Relaxed point defects in MgCdCu3In3Si4S16 (P-4)

Each is one defect in a periodic cell, named by the atoms that it adds and removes. Nearby atoms may have rearranged, and its site needn't be the most stable one. Unless it was free, the lattice is the bulk crystal's, which may come from another functional.

Mg in place of one Si atom (Cd4Cu12In12Mg5S64Si15, charge -1, atomic moments summing to 0.8 μB), relaxed in r2SCAN:
112
Lattice="11.3265 0 0 0 11.3265 0 0 0 19.4887" pbc="T T T"
Cd 2.81 8.508 0.007
Cd 8.513 8.481 0.006
S 1.441 1.258 1.385
S 6.908 1.522 1.421
S 4.417 4.141 1.422
S 9.881 4.404 1.384
S 1.227 7.159 1.433
S 10.097 9.829 1.434
S 6.915 7.153 1.463
S 4.41 9.836 1.462
Mg 11.324 2.831 2.431
Si 5.663 2.831 2.524
Si 5.662 8.495 2.529
Si 11.325 8.494 2.539
S 4.277 7.291 3.634
S 7.048 9.699 3.634
S 4.308 1.633 3.677
S 7.018 4.028 3.678
S 9.971 7.299 3.679
S 1.352 9.69 3.679
S 9.802 1.499 3.75
S 1.519 4.162 3.752
In 0.079 5.679 4.923
In 5.656 5.683 4.928
In 5.671 11.307 4.928
In 11.242 11.312 4.922
Cu 8.467 2.779 4.996
Cu 2.86 2.885 4.994
Cu 2.822 8.483 4.965
Cu 8.502 8.507 4.965
S 1.612 1.354 6.226
S 9.712 4.309 6.228
S 7.213 1.338 6.345
S 4.112 4.325 6.344
S 7.265 7.042 6.269
S 1.618 7.083 6.348
S 4.06 9.948 6.268
S 9.707 9.906 6.348
Si 2.836 0.006 7.328
Si 8.489 5.657 7.329
Si 2.848 5.696 7.378
Si 8.477 11.294 7.378
S 4.201 1.219 8.436
S 9.853 1.21 8.444
S 7.124 4.443 8.437
S 1.472 4.454 8.443
S 9.865 6.858 8.434
S 1.459 10.133 8.434
S 4.221 6.9 8.48
S 7.104 10.089 8.478
Cu -0.001 0.01 9.747
In 2.831 2.831 9.746
In 8.493 2.831 9.748
Cu 11.324 5.652 9.747
In 2.823 8.515 9.748
In 8.5 8.475 9.747
Cu 5.645 0.001 9.757
Cu 5.679 5.658 9.758
S 1.211 7.126 11.048
S 10.113 9.863 11.048
S 1.219 1.461 11.063
S 6.876 1.459 11.06
S 4.446 4.204 11.06
S 10.105 4.202 11.063
S 6.89 7.112 11.075
S 4.433 9.876 11.075
Si -0.001 2.832 12.15
Si 5.661 2.831 12.149
Si -0.001 8.495 12.145
Si 5.661 8.494 12.14
S 4.293 1.615 13.236
S 9.958 1.607 13.231
S 7.031 4.046 13.235
S 1.366 4.056 13.231
S 4.287 7.263 13.205
S 9.961 7.275 13.232
S 1.366 9.713 13.232
S 7.036 9.725 13.205
Cu 2.824 2.836 14.537
Cu 8.501 2.828 14.537
Cu 2.833 8.478 14.515
Cu 8.492 8.511 14.514
In 5.678 0.005 14.553
In 0.002 5.666 14.571
In 5.646 5.658 14.551
In 11.323 11.323 14.569
S 1.632 1.362 15.841
S 9.692 4.301 15.842
S 1.629 7.039 15.847
S 7.26 7.061 15.803
S 4.064 9.928 15.804
S 9.693 9.951 15.845
S 7.293 1.372 15.85
S 4.031 4.292 15.85
Si 8.465 5.692 16.915
Si 2.859 11.299 16.915
Si 2.83 5.666 16.966
Si 8.493 11.323 16.965
S 4.207 1.241 17.942
S 7.117 4.424 17.942
S 9.813 6.979 17.924
S 1.511 10.012 17.925
S 4.166 6.925 18.037
S 7.158 10.065 18.037
S 9.815 1.231 18.053
S 1.509 4.431 18.053
Mg 11.231 5.678 19.447
Mg 0.092 11.311 19.448
Mg 5.65 0.016 19.475
Cd 2.786 2.733 19.48
Cd 8.538 2.93 19.478
Mg 5.673 5.648 19.476

Cd in place of one S atom (Cd5Cu12In12Mg4S63Si16, charge +2), relaxed in r2SCAN:
112
Lattice="11.3265 0 0 0 11.3265 0 0 0 19.4887" pbc="T T T"
Mg 5.673 0.006 0.016
Cd 2.875 2.839 0.016
Mg 5.682 5.665 0.001
S 10.074 9.856 1.444
S 1.276 1.477 1.45
S 6.958 1.485 1.481
S 4.463 4.165 1.494
S 10.096 4.162 1.453
S 1.257 7.172 1.456
S 6.927 7.169 1.466
S 4.409 9.832 1.477
Si 0.025 2.818 2.503
Si 5.671 8.499 2.536
Si 11.318 8.511 2.498
Si 5.714 2.819 2.555
S 4.322 1.615 3.65
S 9.974 1.644 3.646
S 1.419 4.022 3.603
S 9.914 7.303 3.585
S 7.045 9.706 3.647
S 7.093 4.027 3.687
S 4.299 7.274 3.651
S 1.363 9.69 3.655
In 0.027 5.7 4.744
In 11.318 0.004 4.915
Cu 2.84 2.81 4.943
In 5.684 5.65 4.909
Cu 2.839 8.521 4.932
Cu 8.509 8.518 4.938
In 5.687 11.325 4.943
Cu 8.565 2.833 4.997
S 1.595 7.02 6.219
S 7.326 7.005 6.231
S 1.598 1.396 6.278
S 7.307 1.38 6.273
S 4.054 4.253 6.261
S 9.739 9.946 6.257
S 4.049 9.956 6.269
S 9.883 4.317 6.35
Si 2.831 0.001 7.349
Si 2.827 5.646 7.256
Si 8.517 11.313 7.329
Si 8.526 5.694 7.379
Cd 0.638 4.099 8.173
S 4.222 1.215 8.407
S 7.155 4.46 8.427
S 9.863 7.007 8.411
S 1.441 10.105 8.412
S 7.122 10.127 8.425
S 9.881 1.198 8.458
S 4.109 6.779 8.496
In 8.401 2.746 9.733
In 2.856 2.822 9.726
Cu 5.681 5.645 9.747
Cu 5.641 11.319 9.739
In 2.811 8.523 9.75
In 8.448 8.571 9.828
Cu 0.025 11.313 9.777
Cu 10.968 6.011 10.047
S 10.267 4.063 10.804
S 4.442 4.207 11.04
S 1.289 1.399 11.063
S 6.849 1.421 11.087
S 1.247 7.133 11.126
S 6.867 7.115 11.054
S 4.435 9.86 11.05
S 10.124 9.89 11.094
Si 0.081 2.79 12.145
Si 5.639 2.826 12.164
Si 0.004 8.52 12.205
Si 5.643 8.483 12.16
S 4.276 1.609 13.241
S 9.976 1.641 13.203
S 1.391 4.074 13.203
S 7.031 4.062 13.199
S 4.277 7.26 13.233
S 9.953 7.267 13.233
S 7.021 9.708 13.222
S 1.38 9.733 13.27
Cu 2.822 2.843 14.542
Cu 8.496 2.851 14.516
Cu 8.482 8.489 14.535
In 5.663 -0.001 14.568
In 11.324 0.022 14.595
In 0.007 5.661 14.58
In 5.664 5.663 14.57
Cu 2.843 8.49 14.557
S 7.292 1.386 15.83
S 9.707 4.284 15.847
S 9.693 9.955 15.84
S 1.623 1.396 15.872
S 4.051 4.279 15.856
S 1.628 7.032 15.865
S 7.28 7.041 15.858
S 4.053 9.95 15.863
Si 8.491 0.01 16.941
Si 8.497 5.664 16.945
Si 2.842 0.006 16.951
Si 2.846 5.655 16.958
S 4.18 1.252 18.037
S 9.835 1.262 18.009
S 1.521 4.402 18.048
S 7.169 4.409 18.029
S 4.181 6.91 18.032
S 9.833 6.917 18.023
S 1.506 10.069 18.017
S 7.157 10.089 18.026
Mg 0.011 0.008 19.453
Cd 8.505 2.83 19.474
Mg 0.012 5.668 19.47
Cd 2.852 8.501 19.469
Cd 8.495 8.504 19.464

Cd in place of one S atom (Cd5Cu12In12Mg4S63Si16, charge -2), loosely relaxed in r2SCAN:
112
Lattice="11.3265 0 0 0 11.3265 0 0 0 19.4887" pbc="T T T"
Cd 2.856 8.498 0.026
Cd 8.509 8.512 0.016
S 7.019 1.439 1.314
S 1.279 1.466 1.406
S 4.487 4.135 1.378
S 10.157 4.148 1.428
S 1.278 7.144 1.44
S 6.941 7.177 1.429
S 4.449 9.828 1.411
S 10.12 9.813 1.452
Si 5.819 2.814 2.412
Si 0.053 2.795 2.533
Si 5.67 8.482 2.548
Si 0.036 8.47 2.551
S 4.39 1.487 3.322
S 7.183 4.049 3.398
S 10.016 1.6 3.64
S 1.447 3.994 3.603
S 4.341 7.284 3.613
S 9.993 7.253 3.631
S 7.058 9.718 3.613
S 1.395 9.662 3.659
Cu 2.813 2.442 4.578
In 5.645 0.01 4.896
Cu 8.483 2.858 4.851
Cu 2.862 8.416 4.946
Cu 8.526 8.481 4.908
In 0.052 5.618 4.963
In 11.319 11.251 5.022
In 5.577 5.444 5.091
S 1.633 1.413 6.174
S 7.251 1.42 6.202
S 9.696 4.292 6.245
S 1.719 6.87 6.247
S 7.334 7.077 6.229
S 4.023 9.991 6.243
S 9.624 9.945 6.312
Cd 4.229 3.434 6.484
Si 2.793 0.029 7.326
Si 8.436 0.045 7.334
Si 8.495 5.725 7.299
Si 2.863 5.426 7.452
S 9.816 1.252 8.434
S 7.107 4.508 8.432
S 4.157 6.845 8.412
S 1.396 10.181 8.39
S 7.049 10.186 8.445
S 4.131 1.225 8.537
S 9.864 6.887 8.472
S 1.28 4.514 8.652
Cu 11.29 0.036 9.731
In 8.459 2.887 9.732
Cu 5.624 5.726 9.731
In 8.455 8.533 9.673
Cu 5.642 0.031 9.817
In 2.706 2.886 9.797
In 2.869 8.532 9.752
Cu 11.192 5.738 9.906
S 6.843 7.205 11.046
S 10.063 9.886 11.043
S 1.146 1.449 11.122
S 6.877 1.502 11.087
S 4.431 4.233 11.055
S 10.003 4.22 11.172
S 1.165 7.139 11.15
S 4.44 10.021 11.224
Si 5.645 2.88 12.145
Si 11.256 2.831 12.183
Si 11.268 8.514 12.151
Si 5.665 8.59 12.163
S 7.018 4.089 13.25
S 4.3 7.337 13.243
S 9.905 1.612 13.292
S 4.285 1.673 13.262
S 1.326 4.044 13.254
S 9.888 7.321 13.274
S 1.318 9.73 13.252
S 7.075 9.742 13.286
In 5.66 0.029 14.525
In 5.653 5.715 14.541
In 11.307 5.712 14.516
Cu 2.804 8.52 14.534
In 11.312 0.015 14.571
Cu 2.806 2.862 14.552
Cu 8.456 2.864 14.567
Cu 8.473 8.517 14.606
S 4.045 4.312 15.842
S 9.707 4.32 15.844
S 1.611 7.051 15.849
S 4.041 9.97 15.828
S 1.613 1.388 15.866
S 7.269 1.389 15.878
S 7.262 7.061 15.898
S 9.719 9.957 15.887
Si 2.836 0.005 16.935
Si 2.831 5.677 16.935
Si 8.496 0.011 16.95
Si 8.501 5.682 16.952
S 4.173 1.257 17.999
S 9.858 1.256 17.999
S 1.511 4.414 18.015
S 7.183 4.422 18.029
S 4.163 6.925 18.018
S 9.841 6.925 18.034
S 1.521 10.066 18.022
S 7.175 10.066 18.014
Mg 5.665 11.319 19.448
Cd 2.859 2.835 19.483
Cd 8.564 2.867 19.468
Mg 0.028 5.67 19.473
Mg 5.69 5.694 19.478
Mg 0.006 11.31 19.466

Cd in place of one S atom (Cd5Cu12In12Mg4S63Si16, charge +1, atomic moments summing to 0.6 μB), loosely relaxed in r2SCAN:
112
Lattice="11.3265 0 0 0 11.3265 0 0 0 19.4887" pbc="T T T"
Mg 5.68 0.016 0.011
Cd 2.879 2.843 0.024
Mg 5.683 5.672 0.007
S 1.267 1.499 1.446
S 10.088 4.172 1.446
S 1.254 7.181 1.441
S 10.064 9.862 1.421
S 6.958 1.494 1.478
S 4.468 4.168 1.493
S 6.942 7.174 1.454
S 4.43 9.835 1.461
Si 0.016 2.835 2.511
Si 5.69 8.505 2.533
Si 11.318 8.529 2.483
Si 5.719 2.828 2.566
S 9.973 1.647 3.645
S 1.402 4.037 3.609
S 4.313 7.29 3.627
S 9.92 7.316 3.564
S 7.055 9.718 3.645
S 1.371 9.75 3.574
S 4.329 1.623 3.654
S 7.083 4.043 3.697
In 0.039 5.741 4.778
In 0.01 0.01 4.917
Cu 2.849 2.834 4.939
In 5.656 5.657 4.944
Cu 8.52 8.52 4.934
Cu 2.862 8.589 4.856
In 5.698 0.011 4.96
Cu 8.573 2.851 5.001
S 1.591 7.157 6.115
S 7.347 6.999 6.224
S 1.622 1.388 6.261
S 7.331 1.381 6.281
S 3.999 4.322 6.255
S 9.757 9.943 6.253
S 4.062 9.959 6.25
S 9.896 4.322 6.352
Si 2.694 5.714 7.232
Si 8.536 11.305 7.337
Si 2.855 0.001 7.355
Si 8.534 5.682 7.38
Cd 0.747 4.106 8.196
S 4.23 1.191 8.434
S 7.155 4.468 8.442
S 4.082 6.806 8.45
S 9.87 6.986 8.429
S 1.45 10.119 8.423
S 7.135 10.113 8.418
S 9.897 1.182 8.471
In 8.412 2.743 9.728
In 2.74 2.753 9.739
Cu 5.621 5.643 9.732
In 2.818 8.511 9.734
Cu 5.657 11.298 9.747
Cu 0.044 0 9.811
In 8.449 8.549 9.82
Cu 10.96 5.977 10.07
S 10.279 4.021 10.831
S 4.43 4.154 11.016
S 6.839 7.109 11.033
S 6.867 1.41 11.091
S 1.245 7.122 11.125
S 4.425 9.861 11.06
S 10.119 9.868 11.096
S 1.308 1.279 11.237
Si 5.64 2.823 12.142
Si 5.635 8.48 12.15
Si 0.078 2.729 12.171
Si 11.321 8.495 12.202
S 9.937 1.637 13.247
S 1.381 4.048 13.214
S 7.036 4.06 13.188
S 9.942 7.243 13.236
S 4.276 7.255 13.236
S 7.02 9.692 13.224
S 4.291 1.609 13.252
S 1.363 9.693 13.293
Cu 2.832 2.842 14.545
Cu 8.471 2.862 14.536
In 5.669 5.651 14.546
Cu 8.485 8.48 14.537
In 11.318 0.015 14.576
In 0.007 5.642 14.569
Cu 2.848 8.477 14.568
In 5.668 11.324 14.556
S 7.279 1.384 15.846
S 9.692 9.951 15.843
S 1.625 1.385 15.863
S 4.059 4.28 15.859
S 9.705 4.28 15.86
S 1.623 7.02 15.867
S 7.275 7.033 15.855
S 4.055 9.951 15.862
Si 2.842 0.005 16.949
Si 8.49 0.008 16.938
Si 8.495 5.663 16.946
Si 2.849 5.652 16.956
S 4.176 1.254 18.038
S 9.833 1.26 18.009
S 7.167 4.414 18.036
S 4.18 6.91 18.034
S 9.835 6.918 18.016
S 1.509 10.074 18.024
S 7.154 10.089 18.023
S 1.526 4.402 18.052
Mg 0.014 0.017 19.457
Cd 8.507 2.832 19.474
Mg 0.01 5.67 19.469
Cd 2.858 8.506 19.474
Cd 8.497 8.504 19.452

Cd in place of one S atom (Cd5Cu12In12Mg4S63Si16, charge -1, atomic moments summing to 0.5 μB), loosely relaxed in r2SCAN:
112
Lattice="11.3265 0 0 0 11.3265 0 0 0 19.4887" pbc="T T T"
Cd 2.857 8.499 0.02
Cd 8.512 8.513 0.02
S 7.004 1.426 1.314
S 1.298 1.465 1.429
S 4.483 4.128 1.399
S 10.165 4.142 1.411
S 1.285 7.141 1.448
S 6.937 7.17 1.43
S 4.438 9.82 1.445
S 10.124 9.809 1.469
Si 5.824 2.808 2.411
Si 0.059 2.804 2.524
Si 0.039 8.46 2.557
Si 5.674 8.47 2.555
S 7.242 4.046 3.342
S 4.417 1.526 3.423
S 10.006 1.609 3.622
S 1.441 4.004 3.62
S 9.993 7.246 3.643
S 7.085 9.699 3.606
S 4.362 7.265 3.654
S 1.405 9.646 3.678
Cu 2.771 2.436 4.613
Cu 8.488 2.861 4.852
Cu 8.532 8.473 4.931
In 5.693 11.298 4.894
In 5.675 5.393 4.97
In 0.045 5.625 4.98
Cu 2.867 8.402 4.971
In 11.315 11.264 4.952
S 1.596 1.39 6.203
S 7.271 1.411 6.198
S 7.297 7.05 6.206
S 4.036 9.994 6.249
S 9.687 4.289 6.256
S 1.687 6.9 6.293
S 9.67 9.958 6.293
Cd 4.24 3.584 6.482
Si 2.821 0.041 7.325
Si 8.468 0.046 7.331
Si 8.471 5.714 7.301
Si 2.804 5.462 7.51
S 9.838 1.263 8.432
S 7.087 4.491 8.432
S 1.45 10.187 8.44
S 7.071 10.18 8.422
S 4.153 1.306 8.471
S 4.121 6.872 8.5
S 9.837 6.898 8.454
S 1.255 4.497 8.675
Cu 11.288 0.04 9.74
In 8.455 2.876 9.737
In 8.451 8.537 9.691
Cu 5.629 0.051 9.755
In 2.706 2.886 9.834
Cu 5.629 5.711 9.755
In 2.822 8.534 9.751
Cu 11.161 5.749 9.898
S 10.062 9.901 11.044
S 1.146 1.447 11.132
S 6.862 1.489 11.072
S 4.43 4.224 11.073
S 1.175 7.178 11.099
S 6.856 7.183 11.054
S 4.42 9.95 11.101
S 9.993 4.22 11.171
Si 5.647 8.559 12.143
Si 11.252 2.837 12.19
Si 5.643 2.859 12.158
Si 11.282 8.545 12.15
S 1.325 4.057 13.245
S 4.281 7.327 13.232
S 9.918 7.319 13.247
S 1.334 9.75 13.248
S 7.03 9.755 13.246
S 4.276 1.643 13.256
S 9.902 1.613 13.292
S 7.013 4.073 13.253
Cu 2.804 2.859 14.545
In 5.652 5.711 14.539
In 11.309 5.71 14.538
Cu 2.803 8.524 14.535
Cu 8.465 8.525 14.55
In 5.656 0.031 14.561
In 11.311 0.023 14.58
Cu 8.458 2.861 14.575
S 4.043 4.314 15.833
S 9.706 4.319 15.847
S 4.038 9.963 15.842
S 1.614 1.391 15.869
S 7.27 1.39 15.891
S 1.613 7.058 15.855
S 7.269 7.066 15.867
S 9.703 9.952 15.861
Si 2.829 0.004 16.943
Si 2.835 5.679 16.935
Si 8.497 5.69 16.943
Si 8.498 0.002 16.951
S 9.861 1.243 18.005
S 4.171 1.251 18.007
S 1.513 4.415 18.013
S 7.18 4.429 18.023
S 4.168 6.926 18.018
S 9.836 6.935 18.026
S 1.513 10.066 18.028
S 7.175 10.055 18.012
Mg 5.654 11.292 19.447
Cd 2.856 2.838 19.476
Cd 8.554 2.858 19.454
Mg 0.03 5.682 19.461
Mg 5.683 5.685 19.478
Mg 0.011 11.312 19.482

Cd in place of one Si atom (Cd5Cu12In12Mg4S64Si15, charge -2), loosely relaxed in r2SCAN:
112
Lattice="11.3265 0 0 0 11.3265 0 0 0 19.4887" pbc="T T T"
Cd 2.805 8.521 0.018
Cd 8.518 8.469 0.018
S 1.537 1.182 1.343
S 9.787 4.483 1.345
S 6.898 1.521 1.406
S 4.424 4.143 1.406
S 1.224 7.174 1.42
S 10.099 9.816 1.419
S 6.912 7.153 1.465
S 4.413 9.835 1.465
Cd 0 2.833 2.472
Si 5.662 2.832 2.529
Si 5.662 8.494 2.546
Si 11.325 8.496 2.553
S 4.282 7.287 3.644
S 7.043 9.703 3.643
S 9.68 1.363 3.702
S 4.296 1.653 3.676
S 7.029 4.007 3.677
S 1.648 4.3 3.705
S 9.983 7.296 3.692
S 1.343 9.694 3.693
In 5.674 0.019 4.927
In 11.214 0.016 4.921
In 0.106 5.644 4.924
In 5.652 5.641 4.925
Cu 8.47 2.749 5
Cu 2.843 2.895 4.997
Cu 2.819 8.481 4.972
Cu 8.504 8.507 4.971
S 1.609 1.366 6.228
S 9.712 4.29 6.224
S 7.265 7.03 6.259
S 4.057 9.962 6.259
S 7.204 1.352 6.378
S 4.115 4.312 6.372
S 1.622 7.088 6.372
S 9.702 9.899 6.371
Si 2.82 0.013 7.312
Si 8.505 5.648 7.305
Si 2.858 5.696 7.379
Si 8.465 11.291 7.376
S 4.193 1.208 8.444
S 7.133 4.456 8.443
S 9.862 6.859 8.438
S 1.459 10.129 8.44
S 9.85 1.194 8.457
S 1.472 4.467 8.459
S 4.232 6.897 8.493
S 7.093 10.091 8.496
In 2.831 2.832 9.726
In 8.494 2.831 9.725
In 2.824 8.513 9.732
In 8.502 8.476 9.733
Cu 0.005 0.006 9.753
Cu 5.637 0.004 9.77
Cu 5.688 5.659 9.768
Cu 11.318 5.658 9.752
S 1.224 1.462 11.066
S 6.881 1.461 11.061
S 4.444 4.203 11.061
S 10.1 4.201 11.066
S 1.215 7.127 11.055
S 6.897 7.116 11.085
S 4.427 9.873 11.085
S 10.11 9.863 11.056
Si 5.662 2.832 12.14
Si 11.325 2.832 12.142
Si -0.001 8.495 12.142
Si 5.662 8.495 12.139
S 4.297 1.621 13.24
S 9.959 1.608 13.231
S 7.028 4.044 13.24
S 1.365 4.056 13.23
S 4.289 7.262 13.21
S 9.963 7.276 13.237
S 1.363 9.714 13.236
S 7.035 9.728 13.208
Cu 2.824 2.839 14.535
Cu 8.501 2.826 14.535
Cu 2.83 8.475 14.513
Cu 8.494 8.515 14.512
In 5.678 0.007 14.554
In 11.323 -0.001 14.569
In 0.003 5.664 14.57
In 5.647 5.657 14.554
S 1.635 1.362 15.837
S 7.3 1.367 15.849
S 4.025 4.297 15.849
S 9.69 4.303 15.837
S 1.63 7.038 15.847
S 7.262 7.065 15.797
S 4.063 9.925 15.797
S 9.695 9.953 15.845
Si 8.464 5.693 16.912
Si 2.861 11.298 16.912
Si 2.827 5.668 16.975
Si 8.498 11.323 16.974
S 4.223 1.235 17.92
S 7.102 4.429 17.92
S 9.813 6.983 17.909
S 1.512 10.008 17.91
S 4.162 6.927 18.042
S 7.163 10.064 18.042
S 9.819 1.233 18.055
S 1.505 4.431 18.056
Mg 5.645 0.013 19.481
Cd 2.81 2.737 19.475
Cd 8.516 2.926 19.476
Mg 5.679 5.65 19.481
Mg 11.23 5.689 19.453
Mg 0.093 11.302 19.453

Cd in place of one Si atom (Cd5Cu12In12Mg4S64Si15, charge -1, atomic moments summing to 0.8 μB), relaxed in r2SCAN:
112
Lattice="11.3265 0 0 0 11.3265 0 0 0 19.4887" pbc="T T T"
Cd 2.809 8.515 0.005
Cd 8.514 8.472 0.005
S 1.521 1.189 1.373
S 6.905 1.522 1.412
S 4.419 4.141 1.414
S 9.8 4.476 1.371
S 1.228 7.166 1.428
S 10.097 9.82 1.426
S 6.914 7.148 1.463
S 4.41 9.841 1.463
Si 5.663 2.832 2.517
Cd 11.324 2.833 2.483
Si 5.662 8.495 2.527
Si 11.325 8.494 2.542
S 4.275 7.295 3.631
S 7.051 9.696 3.629
S 9.683 1.36 3.735
S 4.309 1.641 3.678
S 7.018 4.018 3.68
S 1.639 4.299 3.743
S 9.972 7.297 3.681
S 1.351 9.691 3.681
In 0.087 5.692 4.94
In 5.658 5.685 4.911
In 5.669 11.303 4.913
In 11.234 11.298 4.936
Cu 8.467 2.753 5.001
Cu 2.859 2.899 5
Cu 2.819 8.481 4.97
Cu 8.504 8.507 4.969
S 1.595 1.36 6.233
S 9.725 4.302 6.233
S 7.232 1.329 6.331
S 4.09 4.335 6.325
S 7.267 7.032 6.262
S 4.056 9.958 6.261
S 1.606 7.109 6.376
S 9.717 9.882 6.374
Si 2.828 0.014 7.322
Si 8.496 5.65 7.323
Si 2.833 5.708 7.382
Si 8.491 11.282 7.384
S 4.2 1.228 8.427
S 9.856 1.207 8.448
S 7.124 4.437 8.428
S 1.468 4.456 8.447
S 9.859 6.857 8.439
S 1.465 10.133 8.438
S 4.228 6.887 8.483
S 7.097 10.102 8.486
Cu 0.006 0.011 9.749
In 8.492 2.83 9.75
Cu 11.319 5.652 9.749
In 2.826 8.51 9.747
In 8.5 8.479 9.748
Cu 5.633 0.014 9.76
In 2.832 2.834 9.75
Cu 5.69 5.65 9.76
S 1.213 7.123 11.049
S 1.223 1.46 11.067
S 6.876 1.46 11.063
S 4.448 4.205 11.063
S 10.1 4.204 11.067
S 6.891 7.114 11.074
S 4.434 9.875 11.073
S 10.111 9.867 11.05
Si 11.325 2.832 12.148
Si -0.001 8.495 12.141
Si 5.662 8.495 12.14
Si 5.662 2.832 12.153
S 4.293 1.617 13.241
S 9.958 1.607 13.231
S 7.031 4.047 13.24
S 1.366 4.056 13.23
S 4.289 7.264 13.208
S 9.961 7.277 13.231
S 1.365 9.713 13.231
S 7.035 9.726 13.206
Cu 2.821 2.838 14.537
Cu 8.502 2.825 14.538
Cu 2.831 8.476 14.514
Cu 8.494 8.515 14.512
In 5.678 0.005 14.556
In 0.001 5.666 14.569
In 5.646 5.658 14.556
In 11.323 11.323 14.568
S 1.632 1.361 15.84
S 9.693 4.301 15.841
S 1.627 7.038 15.848
S 7.263 7.064 15.802
S 4.062 9.926 15.803
S 9.697 9.952 15.847
S 7.297 1.37 15.852
S 4.027 4.293 15.852
Si 8.466 5.691 16.912
Si 2.858 11.298 16.914
Si 2.826 5.666 16.969
Si 8.498 11.323 16.968
S 4.216 1.238 17.931
S 7.108 4.425 17.93
S 9.816 6.977 17.92
S 1.508 10.012 17.922
S 4.162 6.925 18.038
S 7.162 10.063 18.038
S 9.821 1.234 18.056
S 1.503 4.429 18.058
Mg 5.65 0.011 19.471
Cd 2.796 2.732 19.467
Cd 8.528 2.93 19.465
Mg 5.674 5.651 19.472
Mg 11.234 5.686 19.451
Mg 0.089 11.304 19.452

Cd in place of one In atom (Cd5Cu12In11Mg4S64Si16, charge -1), loosely relaxed in r2SCAN:
112
Lattice="11.3265 0 0 0 11.3265 0 0 0 19.4887" pbc="T T T"
Mg 5.662 5.664 0.003
Mg 0.002 11.322 0.003
S 6.914 1.498 1.449
S 1.245 7.16 1.446
S 4.419 9.828 1.446
S 1.249 1.502 1.453
S 4.415 4.157 1.453
S 10.078 4.163 1.451
S 6.918 7.163 1.451
S 10.073 9.824 1.452
Si 0 2.833 2.547
Si 5.665 2.826 2.547
Si 5.668 8.497 2.54
Si 11.323 8.49 2.542
S 4.294 1.614 3.639
S 9.959 1.611 3.634
S 1.371 4.044 3.64
S 7.033 4.048 3.633
S 4.29 7.276 3.612
S 9.956 7.275 3.637
S 1.373 9.712 3.613
S 7.033 9.712 3.637
Cu 2.835 2.831 4.946
Cu 8.493 2.827 4.932
Cu 2.832 8.494 4.912
Cu 8.495 8.493 4.938
In 0.009 5.665 4.976
In 5.646 5.662 4.957
In 0.018 11.325 4.96
In 5.654 11.321 4.977
S 9.696 4.289 6.25
S 1.619 7.064 6.235
S 4.043 9.921 6.237
S 1.628 1.36 6.254
S 7.292 1.368 6.253
S 4.039 4.299 6.254
S 7.273 7.037 6.252
S 9.716 9.948 6.253
Si 8.485 5.662 7.348
Si 8.505 11.323 7.35
Si 2.871 0 7.356
Si 2.792 5.659 7.352
S 4.252 1.202 8.372
S 9.877 1.212 8.434
S 7.113 4.447 8.435
S 1.416 4.451 8.368
S 4.195 6.87 8.429
S 9.864 6.878 8.425
S 1.469 10.115 8.433
S 7.127 10.108 8.43
Cu 5.653 0.004 9.729
Cd 2.833 2.827 9.739
In 8.496 2.83 9.75
Cu 0.012 5.647 9.717
Cu 5.651 5.645 9.748
In 2.831 8.491 9.737
In 8.496 8.492 9.739
Cu 0.003 0.011 9.759
S 1.207 1.409 11.112
S 6.875 1.465 11.057
S 4.456 4.248 11.113
S 10.116 4.195 11.059
S 1.214 7.109 11.052
S 6.88 7.125 11.054
S 4.447 9.875 11.054
S 10.107 9.86 11.057
Si 0.002 2.788 12.125
Si 5.662 2.87 12.126
Si 5.666 8.502 12.134
Si 11.325 8.482 12.133
S 4.305 1.628 13.234
S 1.361 4.031 13.231
S 4.294 7.29 13.234
S 9.952 7.271 13.235
S 1.371 9.694 13.232
S 7.04 9.712 13.236
S 9.925 1.618 13.251
S 7.066 4.041 13.251
In -0.001 0.006 14.507
In 5.664 0.014 14.526
Cu 2.832 2.83 14.534
In 0.001 5.644 14.527
In 5.668 5.653 14.509
Cu 2.833 8.493 14.547
Cu 8.497 8.493 14.543
Cu 8.497 2.83 14.568
S 1.615 1.37 15.848
S 4.049 4.29 15.849
S 9.716 9.955 15.849
S 7.276 1.373 15.873
S 9.716 4.286 15.875
S 1.612 7.031 15.854
S 7.276 7.032 15.85
S 4.052 9.956 15.853
Si 2.836 5.663 16.936
Si 8.494 5.666 16.942
Si 2.829 11.325 16.935
Si 8.499 11.322 16.941
S 4.159 1.248 18.031
S 9.829 1.243 18.038
S 1.506 4.413 18.032
S 7.164 4.418 18.038
S 4.164 6.911 18.035
S 9.827 6.916 18.033
S 1.501 10.076 18.034
S 7.165 10.073 18.031
Mg 5.666 0.001 19.48
Cd 2.832 2.83 19.486
Cd 8.496 2.83 19.484
Mg 11.325 5.66 19.482
Cd 2.832 8.494 19.487
Cd 8.496 8.494 19.484
